Relaxed structures: I4/mcm KN3(100) on P42/mnm TiO2(100)

2 cells of KN3(100) on 6 of TiO2(100), with [010] along [001]; the film is strained by −0.4% and −2.4% in the plane and +1.0% along its normal. The learned potential PET-MAD placed the film on the substrate, for up to three pairs of terminations. DFT then relaxed up to 6 Å on each side of the interface, with the rest of the substrate held and the rest of the film rigid, and the same atoms of each slab alone.

The interface (24 K, 72 N, 96 O and 48 Ti atoms), relaxed in r2SCAN+rVV10:
240
Lattice="5.9148 0 0 0 13.7624 0 0 0 50.4" pbc="T T F"
O 2.956 1.715 6.905
O 5.913 1.715 6.905
O 2.956 6.302 6.905
O 5.913 6.302 6.905
O 2.956 10.89 6.905
O 5.913 10.89 6.905
Ti 1.475 2.211 7.88
Ti 4.433 2.211 7.88
Ti 1.475 6.798 7.88
Ti 4.433 6.798 7.88
Ti 1.475 11.386 7.88
Ti 4.433 11.386 7.88
O 0.003 3.413 8.662
O 2.96 3.413 8.662
O 0.003 8 8.662
O 2.96 8 8.662
O 0.003 12.588 8.662
O 2.96 12.588 8.662
O 1.48 1.005 9.248
O 4.437 1.005 9.248
O 1.48 5.592 9.248
O 4.437 5.592 9.248
O 1.48 10.18 9.248
O 4.437 10.18 9.248
Ti 2.948 4.555 10.122
Ti 5.905 4.555 10.122
Ti 2.948 9.142 10.122
Ti 5.905 9.142 10.122
Ti 2.948 13.73 10.122
Ti 5.905 13.73 10.122
O 1.478 3.74 11.017
O 4.436 3.74 11.017
O 1.478 8.327 11.017
O 4.436 8.327 11.017
O 1.478 12.915 11.017
O 4.436 12.915 11.017
O 0.001 1.45 11.531
O 2.958 1.45 11.531
O 0.001 6.037 11.531
O 2.958 6.037 11.531
O 0.001 10.625 11.531
O 2.958 10.625 11.531
Ti 1.479 2.294 12.435
Ti 4.436 2.294 12.435
Ti 1.479 6.881 12.435
Ti 4.436 6.881 12.435
Ti 1.479 11.469 12.435
Ti 4.436 11.469 12.435
O 0 3.192 13.333
O 2.957 3.192 13.333
O 0 7.779 13.333
O 2.957 7.779 13.333
O 0 12.367 13.333
O 2.957 12.367 13.333
O 1.479 0.898 13.831
O 4.436 0.898 13.831
O 1.479 5.485 13.831
O 4.436 5.485 13.831
O 1.479 10.073 13.831
O 4.436 10.073 13.831
Ti 0 0 14.729
Ti 2.957 0 14.729
Ti 0 4.588 14.729
Ti 2.957 4.588 14.729
Ti 0 9.175 14.729
Ti 2.957 9.175 14.729
O 1.479 3.689 15.627
O 4.436 3.689 15.627
O 1.479 8.277 15.627
O 4.436 8.277 15.627
O 1.479 12.864 15.627
O 4.436 12.864 15.627
O 0 1.396 16.125
O 2.957 1.396 16.125
O 0 5.983 16.125
O 2.957 5.983 16.125
O 0 10.571 16.125
O 2.957 10.571 16.125
Ti 1.479 2.294 17.023
Ti 4.436 2.294 17.023
Ti 1.479 6.881 17.023
Ti 4.436 6.881 17.023
Ti 1.479 11.469 17.023
Ti 4.436 11.469 17.023
O 0 3.192 17.921
O 2.957 3.192 17.921
O 0 7.779 17.921
O 2.957 7.779 17.921
O 0 12.367 17.921
O 2.957 12.367 17.921
O 1.479 0.898 18.419
O 4.436 0.898 18.419
O 1.479 5.485 18.419
O 4.436 5.485 18.419
O 1.479 10.073 18.419
O 4.436 10.073 18.419
Ti 0 0 19.317
Ti 2.957 0 19.317
Ti 0 4.588 19.317
Ti 2.957 4.588 19.317
Ti 0 9.175 19.317
Ti 2.957 9.175 19.317
O 1.475 3.728 20.216
O 4.434 3.725 20.216
O 1.482 8.303 20.202
O 4.429 8.301 20.228
O 1.477 12.906 20.203
O 4.433 12.904 20.209
O 2.95 1.427 20.746
O 5.908 1.428 20.744
O 2.975 6.016 20.748
O 5.889 6.018 20.745
O 2.958 10.604 20.73
O 5.898 10.591 20.737
Ti 1.469 2.254 21.638
Ti 4.427 2.252 21.63
Ti 1.473 6.847 21.627
Ti 4.433 6.874 21.618
Ti 1.464 11.433 21.62
Ti 4.369 11.485 21.652
O 5.905 12.474 22.43
O 0.009 3.308 22.492
O 2.928 3.295 22.474
O 0.012 7.885 22.495
O 2.938 7.882 22.5
O 2.956 12.489 22.507
O 1.466 5.665 23.033
O 1.457 1.106 23.118
O 4.435 1.102 23.08
O 4.419 5.691 23.147
O 1.485 10.267 23.057
O 4.429 10.285 23.119
Ti 2.958 4.49 23.844
Ti 5.909 13.656 23.788
Ti 5.866 4.51 23.869
Ti 2.971 9.094 23.869
Ti 5.903 9.116 23.858
Ti 2.95 13.752 24.036
O 4.406 3.795 24.727
O 4.45 8.477 24.757
O 1.421 13.014 24.782
O 4.48 13.112 24.811
O 1.463 4.146 24.918
O 1.472 8.677 24.914
N 2.899 1.323 25.817
N 3.824 1.39 26.555
N 5.128 11.097 26.699
N 5.077 5.346 26.838
N 3.399 8.244 27.202
N 4.719 1.452 27.293
K 1.06 3.173 27.333
K 1.364 6.633 27.308
N 4.256 11.468 27.378
K 1.012 13.284 27.365
N 4.173 5.027 27.499
K 1.405 9.92 27.622
N 4.37 8.239 27.837
N 3.376 11.847 28.08
N 3.256 4.713 28.182
N 5.352 8.231 28.499
N 1.901 1.329 29.478
N 0.327 4.615 29.684
N 0.364 11.803 29.675
N 2.105 8.275 29.875
N 1.102 1.333 30.344
K 4.016 3.083 30.436
K 4.043 13.378 30.417
N 1.153 4.7 30.514
K 4.191 6.492 30.476
K 4.233 9.96 30.505
N 1.188 11.743 30.512
N 1.242 8.248 30.666
N 0.304 1.337 31.208
N 1.981 4.786 31.346
N 2.011 11.679 31.349
N 0.37 8.221 31.455
N 3.312 1.347 32.701
N 4.955 4.788 32.701
N 3.312 8.229 32.701
N 4.955 11.669 32.701
N 4.133 1.347 33.55
K 1.176 3.067 33.55
N 4.133 4.788 33.55
K 1.177 6.508 33.55
N 4.133 8.229 33.55
K 1.176 9.949 33.55
N 4.133 11.669 33.55
K 1.177 13.389 33.55
N 4.955 1.347 34.399
N 3.312 4.788 34.399
N 4.955 8.228 34.399
N 3.312 11.669 34.399
N 1.997 1.347 35.761
N 0.355 4.788 35.761
N 1.997 8.228 35.761
N 0.355 11.669 35.761
N 1.176 1.347 36.61
K 4.134 3.067 36.61
N 1.176 4.788 36.61
K 4.133 6.508 36.61
N 1.176 8.229 36.61
K 4.134 9.948 36.61
N 1.176 11.669 36.61
K 4.133 13.389 36.61
N 0.354 1.347 37.459
N 1.997 4.787 37.459
N 0.354 8.229 37.459
N 1.997 11.669 37.459
N 3.306 1.351 38.819
N 4.962 4.79 38.822
N 3.306 8.232 38.819
N 4.962 11.671 38.822
N 4.126 1.346 39.658
K 1.173 3.066 39.709
N 4.141 4.786 39.66
K 1.177 6.507 39.708
N 4.126 8.227 39.658
K 1.173 9.947 39.709
N 4.141 11.667 39.66
K 1.177 13.388 39.708
N 4.945 1.341 40.5
N 3.319 4.783 40.499
N 4.945 8.222 40.5
N 3.319 11.664 40.499
N 2.02 1.344 41.976
N 0.333 4.79 41.969
N 2.02 8.225 41.976
N 0.333 11.671 41.969
N 1.113 1.341 42.736
K 4.137 3.063 42.658
N 1.237 4.782 42.733
K 4.128 6.501 42.663
N 1.113 8.222 42.736
K 4.137 9.944 42.658
N 1.237 11.663 42.733
K 4.128 13.382 42.663
N 0.218 1.34 43.484
N 2.127 4.774 43.486
N 0.218 8.221 43.484
N 2.127 11.656 43.486

The strained slab of I4/mcm KN3(100) alone (24 K and 72 N atoms), relaxed in r2SCAN+rVV10:
96
Lattice="5.9148 0 0 0 13.7624 0 0 0 30.24" pbc="T T F"
N 3.143 1.346 6.709
N 5.079 4.785 6.709
N 3.143 8.227 6.709
N 5.079 11.666 6.709
N 4.039 1.347 7.456
N 4.184 4.787 7.457
N 4.039 8.228 7.456
N 4.184 11.669 7.457
K 1.156 3.068 7.557
K 1.152 6.508 7.555
K 1.156 9.949 7.556
K 1.152 13.389 7.555
N 4.947 1.348 8.219
N 3.277 4.79 8.221
N 4.947 8.229 8.219
N 3.277 11.671 8.221
N 1.964 1.347 9.714
N 0.345 4.788 9.714
N 1.964 8.228 9.714
N 0.345 11.669 9.714
K 4.111 3.069 10.494
K 4.113 6.51 10.494
K 4.111 9.95 10.494
K 4.113 13.391 10.494
N 1.142 1.349 10.555
N 1.168 4.789 10.555
N 1.142 8.23 10.555
N 1.168 11.671 10.555
N 0.319 1.35 11.394
N 1.991 4.79 11.394
N 0.319 8.232 11.394
N 1.991 11.672 11.394
N 3.291 1.349 12.741
N 4.934 4.789 12.741
N 3.291 8.23 12.741
N 4.934 11.671 12.741
N 4.113 1.349 13.59
K 1.155 3.069 13.59
N 4.112 4.79 13.59
K 1.156 6.509 13.59
N 4.113 8.23 13.59
K 1.155 9.95 13.59
N 4.112 11.671 13.59
K 1.156 13.391 13.59
N 4.934 1.349 14.439
N 3.291 4.79 14.439
N 4.934 8.23 14.439
N 3.291 11.671 14.439
N 1.976 1.349 15.801
N 0.334 4.79 15.801
N 1.976 8.23 15.801
N 0.334 11.671 15.801
N 1.155 1.349 16.65
K 4.113 3.069 16.65
N 1.155 4.79 16.65
K 4.112 6.51 16.65
N 1.155 8.23 16.65
K 4.113 9.95 16.65
N 1.155 11.671 16.65
K 4.112 13.391 16.65
N 0.333 1.349 17.499
N 1.977 4.789 17.499
N 0.333 8.23 17.499
N 1.977 11.67 17.499
N 3.285 1.353 18.859
N 4.941 4.792 18.862
N 3.285 8.234 18.859
N 4.941 11.673 18.862
N 4.105 1.348 19.698
K 1.152 3.068 19.749
N 4.12 4.788 19.7
K 1.157 6.508 19.748
N 4.105 8.229 19.698
K 1.152 9.949 19.749
N 4.12 11.669 19.7
K 1.157 13.389 19.748
N 4.924 1.343 20.54
N 3.298 4.784 20.539
N 4.924 8.224 20.54
N 3.298 11.666 20.539
N 1.999 1.346 22.016
N 0.312 4.791 22.009
N 1.999 8.227 22.016
N 0.312 11.672 22.009
K 4.116 3.065 22.698
K 4.108 6.503 22.703
K 4.116 9.946 22.698
K 4.108 13.384 22.703
N 1.092 1.343 22.776
N 1.216 4.783 22.773
N 1.092 8.224 22.776
N 1.216 11.665 22.773
N 0.197 1.341 23.524
N 2.106 4.776 23.526
N 0.197 8.223 23.524
N 2.106 11.658 23.526
